Relaxed surfaces of SnGe3Si2Ni6 (Pmn21)

Miller indices refer to the conventional cell with roughly a = 10.2 Å, b = 5.3 Å, c = 5.8 Å. A slab's termination, or an adsorbate's site, needn't be the most stable one. Unless it was free, the lattice is the bulk crystal's, which may come from another functional.

A (301) slab (18 Ge, 36 Ni, 12 Si and 6 Sn atoms), relaxed in RPBE with the first 24 atoms held:
72
Lattice="5.5641 0 0 0 20.5116 0 0 0 22.2839" pbc="T T F"
Si 2.426 1.241 10.137
Ge 3.101 4.559 10.116
Si 3.138 11.496 10.137
Ge 2.463 14.815 10.116
Si 2.426 8.045 10.193
Si 3.138 18.301 10.193
Ni 4.087 9.497 10.852
Ni 1.478 19.752 10.852
Ni 1.441 6.02 10.968
Ni 4.124 16.276 10.968
Ni 4.087 2.529 11.076
Ni 1.478 12.785 11.076
Ni 1.521 10.129 11.195
Ni 4.043 20.385 11.195
Ni 4.016 6.576 11.292
Ni 1.548 16.832 11.292
Ni 1.521 3.139 11.457
Ni 4.043 13.395 11.457
Ge 0.317 1.139 12.129
Ge 5.248 4.575 12.099
Ge 5.248 11.395 12.129
Ge 0.317 14.831 12.099
Sn 0.296 8.077 12.168
Sn 5.268 18.333 12.168
Ge 2.4 9.532 7.177
Ge 3.164 19.788 7.177
Si 2.411 2.703 7.387
Si 3.153 12.959 7.387
Si 3.207 6.288 7.47
Si 2.357 16.544 7.47
Ni 4.029 4.212 7.939
Ni 1.535 14.468 7.939
Ni 1.482 0.67 8.148
Ni 1.542 4.845 8.099
Ni 4.082 10.926 8.148
Ni 4.022 15.1 8.099
Ni 1.458 7.528 8.204
Ni 4.106 17.784 8.204
Ni 3.973 1.34 8.391
Ni 1.591 11.596 8.391
Ni 4.045 8.203 8.463
Ni 1.519 18.459 8.463
Ge 0.345 9.606 9.036
Ge 5.219 19.862 9.036
Sn 0.277 2.852 9.127
Ge 5.291 6.157 9.051
Sn 5.287 13.108 9.127
Ge 0.273 16.413 9.051
Si 2.468 6.47 13.229
Ge 3.112 9.789 13.195
Si 3.096 16.726 13.229
Ge 2.452 20.045 13.195
Si 3.183 3.05 13.262
Si 2.381 13.306 13.262
Ni 4.187 1.002 13.823
Ni 1.418 4.448 13.814
Ni 1.377 11.258 13.823
Ni 4.146 14.704 13.814
Ni 1.46 1.705 14.072
Ni 4.118 5.124 14.061
Ni 4.157 7.791 14.128
Ni 4.104 11.96 14.072
Ni 1.446 15.38 14.061
Ni 1.407 18.047 14.128
Ni 1.451 8.457 14.347
Ni 4.113 18.713 14.347
Ge 0.403 6.37 14.975
Ge 5.213 9.951 14.99
Ge 5.161 16.626 14.975
Ge 0.351 20.207 14.99
Sn 5.205 3.057 15.375
Sn 0.359 13.312 15.375

A (301) slab (18 Ge, 36 Ni, 12 Si and 6 Sn atoms), relaxed in RPBE with the first 42 atoms held:
72
Lattice="5.5641 0 0 0 20.5116 0 0 0 22.2839" pbc="T T F"
Ge 2.4 9.532 5.927
Ge 3.164 19.788 5.927
Si 2.411 2.703 6.137
Si 3.153 12.959 6.137
Si 3.207 6.288 6.22
Si 2.357 16.544 6.22
Ni 4.029 4.212 6.689
Ni 1.535 14.468 6.689
Ni 1.542 4.845 6.849
Ni 4.022 15.1 6.849
Ni 1.482 0.67 6.898
Ni 4.082 10.926 6.898
Ni 1.458 7.528 6.954
Ni 4.106 17.784 6.954
Ni 3.973 1.34 7.141
Ni 1.591 11.596 7.141
Ni 4.045 8.203 7.213
Ni 1.519 18.459 7.213
Ge 5.291 6.157 7.801
Ge 0.345 9.606 7.786
Ge 0.273 16.413 7.801
Ge 5.219 19.862 7.786
Sn 0.277 2.852 7.877
Sn 5.287 13.108 7.877
Si 2.426 1.241 8.887
Ge 3.101 4.559 8.866
Si 2.426 8.045 8.943
Si 3.138 11.496 8.887
Ge 2.463 14.815 8.866
Si 3.138 18.301 8.943
Ni 4.087 9.497 9.602
Ni 1.478 19.752 9.602
Ni 1.441 6.02 9.718
Ni 4.124 16.276 9.718
Ni 4.087 2.529 9.826
Ni 1.478 12.785 9.826
Ni 1.521 10.129 9.945
Ni 4.043 20.385 9.945
Ni 4.016 6.576 10.042
Ni 1.548 16.832 10.042
Ni 1.521 3.139 10.207
Ni 4.043 13.395 10.207
Ge 0.316 1.138 10.741
Ge 5.248 11.394 10.741
Ge 5.275 4.565 10.789
Ge 0.289 14.821 10.789
Sn 0.257 8.08 10.872
Sn 5.307 18.336 10.872
Ge 3.107 9.816 11.931
Ge 2.457 20.071 11.931
Si 3.186 3.082 11.999
Si 2.461 6.503 11.966
Si 2.378 13.338 11.999
Si 3.103 16.759 11.966
Ni 4.205 1.039 12.487
Ni 1.418 4.478 12.529
Ni 1.36 11.295 12.487
Ni 4.146 14.734 12.529
Ni 1.435 1.727 12.721
Ni 4.13 5.153 12.744
Ni 4.129 11.983 12.721
Ni 1.434 15.409 12.744
Ni 4.154 7.82 12.863
Ni 1.41 18.076 12.863
Ni 1.433 8.482 13.047
Ni 4.131 18.738 13.047
Ge 0.398 6.393 13.694
Ge 5.218 9.998 13.677
Ge 5.166 16.648 13.694
Ge 0.346 20.254 13.677
Sn 5.215 3.079 14.074
Sn 0.349 13.335 14.074

A (301) slab (18 Ge, 36 Ni, 12 Si and 6 Sn atoms), relaxed in RPBE with the first 42 atoms held:
72
Lattice="5.5641 0 0 0 20.5116 0 0 0 22.2839" pbc="T T F"
Sn 5.205 3.057 5.659
Sn 0.359 13.312 5.659
Ge 5.213 9.951 6.044
Ge 0.351 20.207 6.044
Ge 0.403 6.37 6.059
Ge 5.161 16.626 6.059
Ni 1.451 8.457 6.687
Ni 4.113 18.713 6.687
Ni 4.157 7.791 6.905
Ni 1.407 18.047 6.905
Ni 1.46 1.705 6.962
Ni 4.118 5.124 6.973
Ni 4.104 11.96 6.962
Ni 1.446 15.38 6.973
Ni 4.187 1.002 7.211
Ni 1.418 4.448 7.22
Ni 1.377 11.258 7.211
Ni 4.146 14.704 7.22
Si 3.183 3.05 7.772
Si 2.468 6.47 7.805
Ge 3.112 9.789 7.839
Si 2.381 13.306 7.772
Si 3.096 16.726 7.805
Ge 2.452 20.045 7.839
Ge 0.317 1.139 8.905
Ge 5.248 4.575 8.935
Sn 0.296 8.077 8.866
Ge 5.248 11.395 8.905
Ge 0.317 14.831 8.935
Sn 5.268 18.333 8.866
Ni 1.521 3.139 9.577
Ni 4.043 13.395 9.577
Ni 4.016 6.576 9.742
Ni 1.548 16.832 9.742
Ni 1.521 10.129 9.839
Ni 4.043 20.385 9.839
Ni 4.087 2.529 9.958
Ni 1.478 12.785 9.958
Ni 1.441 6.02 10.066
Ni 4.124 16.276 10.066
Ni 4.087 9.497 10.182
Ni 1.478 19.752 10.182
Si 2.406 1.253 10.77
Si 2.451 8.045 10.792
Si 3.159 11.508 10.77
Si 3.113 18.301 10.792
Ge 3.057 4.532 10.867
Ge 2.507 14.788 10.867
Sn 0.277 2.834 11.9
Sn 5.287 13.09 11.9
Ge 5.283 6.129 11.967
Ge 0.347 9.573 11.984
Ge 0.281 16.385 11.967
Ge 5.217 19.829 11.984
Ni 3.957 1.312 12.532
Ni 4.045 8.18 12.543
Ni 1.607 11.568 12.532
Ni 1.519 18.436 12.543
Ni 1.494 0.644 12.791
Ni 1.462 7.504 12.775
Ni 4.07 10.9 12.791
Ni 4.102 17.759 12.775
Ni 1.54 4.823 12.916
Ni 4.024 15.079 12.916
Ni 4.017 4.197 13.042
Ni 1.548 14.453 13.042
Si 3.201 6.269 13.535
Si 2.363 16.525 13.535
Si 2.424 2.663 13.589
Si 3.14 12.919 13.589
Ge 2.405 9.52 13.812
Ge 3.159 19.776 13.812

A (301) slab with Cl added as an adsorbate (1 Cl, 18 Ge, 36 Ni, 12 Si and 6 Sn atoms), relaxed in RPBE with the first 42 atoms held:
73
Lattice="5.5641 0 0 0 20.5116 0 0 0 22.2839" pbc="T T F"
Sn 5.205 3.057 5.659
Sn 0.359 13.312 5.659
Ge 5.213 9.951 6.044
Ge 0.351 20.207 6.044
Ge 0.403 6.37 6.059
Ge 5.161 16.626 6.059
Ni 1.451 8.457 6.687
Ni 4.113 18.713 6.687
Ni 4.157 7.791 6.905
Ni 1.407 18.047 6.905
Ni 1.46 1.705 6.962
Ni 4.118 5.124 6.973
Ni 4.104 11.96 6.962
Ni 1.446 15.38 6.973
Ni 4.187 1.002 7.211
Ni 1.418 4.448 7.22
Ni 1.377 11.258 7.211
Ni 4.146 14.704 7.22
Si 3.183 3.05 7.772
Si 2.468 6.47 7.805
Ge 3.112 9.789 7.839
Si 2.381 13.306 7.772
Si 3.096 16.726 7.805
Ge 2.452 20.045 7.839
Ge 0.317 1.139 8.905
Ge 5.248 4.575 8.935
Sn 0.296 8.077 8.866
Ge 5.248 11.395 8.905
Ge 0.317 14.831 8.935
Sn 5.268 18.333 8.866
Ni 1.521 3.139 9.577
Ni 4.043 13.395 9.577
Ni 4.016 6.576 9.742
Ni 1.548 16.832 9.742
Ni 1.521 10.129 9.839
Ni 4.043 20.385 9.839
Ni 4.087 2.529 9.958
Ni 1.478 12.785 9.958
Ni 1.441 6.02 10.066
Ni 4.124 16.276 10.066
Ni 4.087 9.497 10.182
Ni 1.478 19.752 10.182
Si 2.407 1.253 10.767
Si 2.452 8.045 10.794
Si 3.156 11.507 10.773
Ge 2.503 14.792 10.85
Si 3.115 18.299 10.786
Ge 3.057 4.531 10.87
Sn 0.275 2.829 11.905
Sn 5.276 13.09 11.902
Ge 5.284 6.128 11.972
Ge 0.345 9.577 11.988
Ge 0.292 16.38 12.007
Ge 5.215 19.803 11.988
Ni 3.961 1.298 12.526
Ni 4.046 8.179 12.544
Ni 1.604 11.575 12.533
Ni 1.525 18.413 12.518
Ni 1.491 0.635 12.78
Ni 1.462 7.503 12.776
Ni 4.068 10.903 12.796
Ni 4.078 17.743 12.776
Ni 1.541 4.819 12.915
Ni 3.99 15.086 12.887
Ni 4.017 4.195 13.044
Ni 1.542 14.451 12.992
Si 3.199 6.267 13.536
Si 2.429 2.653 13.579
Si 3.136 12.939 13.578
Si 2.366 16.531 13.701
Ge 2.401 9.522 13.802
Ge 3.151 19.752 13.781
Cl 1.887 16.634 15.756

A (301) slab with Cl added as an adsorbate (1 Cl, 18 Ge, 36 Ni, 12 Si and 6 Sn atoms), relaxed in RPBE with the first 42 atoms held:
73
Lattice="5.5641 0 0 0 20.5116 0 0 0 22.2839" pbc="T T F"
Sn 5.205 3.057 5.659
Sn 0.359 13.312 5.659
Ge 5.213 9.951 6.044
Ge 0.351 20.207 6.044
Ge 0.403 6.37 6.059
Ge 5.161 16.626 6.059
Ni 1.451 8.457 6.687
Ni 4.113 18.713 6.687
Ni 4.157 7.791 6.905
Ni 1.407 18.047 6.905
Ni 1.46 1.705 6.962
Ni 4.118 5.124 6.973
Ni 4.104 11.96 6.962
Ni 1.446 15.38 6.973
Ni 4.187 1.002 7.211
Ni 1.418 4.448 7.22
Ni 1.377 11.258 7.211
Ni 4.146 14.704 7.22
Si 3.183 3.05 7.772
Si 2.468 6.47 7.805
Ge 3.112 9.789 7.839
Si 2.381 13.306 7.772
Si 3.096 16.726 7.805
Ge 2.452 20.045 7.839
Ge 0.317 1.139 8.905
Ge 5.248 4.575 8.935
Sn 0.296 8.077 8.866
Ge 5.248 11.395 8.905
Ge 0.317 14.831 8.935
Sn 5.268 18.333 8.866
Ni 1.521 3.139 9.577
Ni 4.043 13.395 9.577
Ni 4.016 6.576 9.742
Ni 1.548 16.832 9.742
Ni 1.521 10.129 9.839
Ni 4.043 20.385 9.839
Ni 4.087 2.529 9.958
Ni 1.478 12.785 9.958
Ni 1.441 6.02 10.066
Ni 4.124 16.276 10.066
Ni 4.087 9.497 10.182
Ni 1.478 19.752 10.182
Si 2.407 1.253 10.773
Si 2.457 8.038 10.779
Si 3.155 11.51 10.776
Si 3.113 18.3 10.792
Ge 3.056 4.53 10.871
Ge 2.511 14.787 10.872
Sn 0.276 2.835 11.902
Sn 5.294 13.098 11.902
Ge 5.28 6.138 11.975
Ge 0.334 9.579 11.986
Ge 0.282 16.393 11.969
Ge 5.217 19.833 11.985
Ni 3.958 1.315 12.539
Ni 1.519 18.442 12.541
Ni 4.036 8.174 12.582
Ni 1.607 11.574 12.574
Ni 1.493 0.648 12.793
Ni 1.471 7.512 12.771
Ni 4.085 10.942 12.799
Ni 4.105 17.766 12.777
Ni 1.534 4.824 12.918
Ni 4.027 15.091 12.916
Ni 4.017 4.194 13.045
Ni 1.546 14.466 13.05
Si 3.197 6.257 13.53
Si 2.365 16.536 13.535
Si 2.423 2.666 13.593
Si 3.148 12.95 13.589
Ge 2.426 9.558 13.757
Ge 3.159 19.78 13.805
Cl 1.992 9.476 15.936

A (301) slab with OH added as an adsorbate (18 Ge, 1 H, 36 Ni, 1 O, 12 Si and 6 Sn atoms), relaxed in RPBE with the first 42 atoms held:
74
Lattice="5.5641 0 0 0 20.5116 0 0 0 22.2839" pbc="T T F"
Sn 5.205 3.057 5.659
Sn 0.359 13.312 5.659
Ge 5.213 9.951 6.044
Ge 0.351 20.207 6.044
Ge 0.403 6.37 6.059
Ge 5.161 16.626 6.059
Ni 1.451 8.457 6.687
Ni 4.113 18.713 6.687
Ni 4.157 7.791 6.905
Ni 1.407 18.047 6.905
Ni 1.46 1.705 6.962
Ni 4.118 5.124 6.973
Ni 4.104 11.96 6.962
Ni 1.446 15.38 6.973
Ni 4.187 1.002 7.211
Ni 1.418 4.448 7.22
Ni 1.377 11.258 7.211
Ni 4.146 14.704 7.22
Si 3.183 3.05 7.772
Si 2.468 6.47 7.805
Ge 3.112 9.789 7.839
Si 2.381 13.306 7.772
Si 3.096 16.726 7.805
Ge 2.452 20.045 7.839
Ge 0.317 1.139 8.905
Ge 5.248 4.575 8.935
Sn 0.296 8.077 8.866
Ge 5.248 11.395 8.905
Ge 0.317 14.831 8.935
Sn 5.268 18.333 8.866
Ni 1.521 3.139 9.577
Ni 4.043 13.395 9.577
Ni 4.016 6.576 9.742
Ni 1.548 16.832 9.742
Ni 1.521 10.129 9.839
Ni 4.043 20.385 9.839
Ni 4.087 2.529 9.958
Ni 1.478 12.785 9.958
Ni 1.441 6.02 10.066
Ni 4.124 16.276 10.066
Ni 4.087 9.497 10.182
Ni 1.478 19.752 10.182
Si 2.407 1.253 10.767
Si 2.452 8.044 10.794
Si 3.155 11.507 10.775
Ge 2.503 14.793 10.848
Si 3.114 18.298 10.786
Ge 3.056 4.531 10.871
Sn 0.274 2.828 11.905
Sn 5.273 13.091 11.903
Ge 5.283 6.127 11.973
Ge 0.344 9.577 11.989
Ge 0.295 16.376 12.012
Ge 5.217 19.801 11.986
Ni 3.961 1.295 12.528
Ni 4.045 8.178 12.544
Ni 1.603 11.574 12.535
Ni 1.524 18.409 12.518
Ni 1.49 0.635 12.779
Ni 1.462 7.502 12.775
Ni 4.067 10.903 12.797
Ni 4.08 17.739 12.772
Ni 1.54 4.818 12.916
Ni 3.983 15.091 12.892
Ni 4.017 4.194 13.045
Ni 1.541 14.45 12.981
Si 3.198 6.266 13.537
Si 2.429 2.651 13.58
Si 3.134 12.946 13.574
Si 2.367 16.535 13.725
Ge 2.399 9.522 13.801
Ge 3.152 19.75 13.773
O 2.019 16.549 15.37
H 1.297 17.135 15.651
